Relaxed point defects in MgTa2N3 (P63/mcm)

Each is one defect in a periodic cell, named by the atoms that it adds and removes. Nearby atoms may have rearranged, and its site needn't be the most stable one. Unless it was free, the lattice is the bulk crystal's, which may come from another functional.

Si in place of one N atom (Mg16N47SiTa32), relaxed in r2SCAN:
96
Lattice="-10.4149 0 0 5.2074 -9.0196 0 0 0 10.4452" pbc="T T T"
Ta 0.01 -9.018 0.014
Mg -2.601 -7.509 0.009
Mg 2.605 -7.519 0.012
Mg -5.212 -6.008 0.005
Mg 0.01 -6.003 0.011
Ta -7.806 -4.508 0.008
Ta -2.599 -4.508 0.008
Mg -5.198 -3.014 0.011
Mg -0.005 -3.008 0.005
Mg -7.808 -1.508 0.009
Mg -2.602 -1.498 0.012
N -1.711 -9.018 1.245
N -4.359 -7.527 1.242
N -1.743 -5.987 1.25
N -6.951 -3.03 1.25
N 0.848 -1.489 1.242
N 3.487 -9.018 1.253
N 0.86 -7.531 1.257
N 3.459 -5.995 1.252
N -4.318 -4.505 1.25
N 0.89 -4.511 1.25
N -1.749 -3.022 1.252
N -4.348 -1.486 1.257
Ta -3.468 -9.018 2.594
Ta 1.745 -9.018 2.607
Ta -0.869 -7.5 2.598
Ta 4.323 -7.5 2.598
Ta -3.487 -6.018 2.594
Ta 1.725 -6.026 2.612
Ta -6.058 -4.514 2.605
Ta -0.85 -4.503 2.605
Ta -3.483 -2.99 2.612
Ta 1.721 -2.999 2.594
Ta -6.077 -1.517 2.598
Ta -0.885 -1.517 2.598
N -1.697 -9.018 3.946
N 3.451 -9.018 3.933
N -4.382 -7.518 3.918
N -1.729 -5.951 3.945
N -6.936 -3.066 3.945
N 0.826 -1.498 3.918
N 0.846 -7.539 3.971
N 3.459 -5.998 3.969
N -4.313 -4.508 3.969
N 0.894 -4.509 3.969
N -1.749 -3.019 3.969
N -4.361 -1.478 3.971
Mg -2.567 -7.376 5.067
Mg -7.774 -1.64 5.067
Ta -0.014 -9.018 5.247
Ta 5.155 -9.018 5.225
Mg 2.594 -7.524 5.217
Mg -5.204 -6.026 5.223
Mg 0.008 -6.003 5.22
Ta -2.606 -4.478 5.233
Ta 2.601 -4.538 5.233
Mg -5.199 -3.013 5.22
Mg 0.004 -2.99 5.223
Mg -2.614 -1.493 5.216
Si -3.351 -9.018 6.481
N 1.713 -9.018 6.484
N -0.802 -7.512 6.496
N 4.311 -7.517 6.495
N 1.75 -5.996 6.478
N -3.459 -5.95 6.481
N -6.1 -4.509 6.478
N -0.892 -4.508 6.478
N 1.748 -3.067 6.481
N -3.458 -3.02 6.478
N -6.009 -1.505 6.496
N -0.897 -1.5 6.495
Ta 3.438 -9.018 7.846
Ta 0.9 -7.487 7.849
Ta -1.716 -6.019 7.842
Ta 3.47 -6.021 7.841
Ta -4.356 -4.494 7.84
Ta 0.852 -4.523 7.84
Ta -6.924 -2.997 7.842
Ta -1.737 -2.996 7.841
Ta -4.308 -1.529 7.848
Ta -4.384 -7.415 7.876
Ta 0.823 -1.602 7.876
Ta -1.599 -9.018 7.951
N -3.498 -9.018 9.248
N 1.722 -9.018 9.206
N -0.821 -7.481 9.231
N 4.32 -7.533 9.213
N -3.448 -5.968 9.209
N 1.753 -5.988 9.203
N -6.098 -4.509 9.196
N -0.891 -4.508 9.196
N -3.454 -3.029 9.203
N 1.759 -3.049 9.209
N -6.028 -1.536 9.231
N -0.887 -1.484 9.213
Ta -5.19 -9.018 10.428
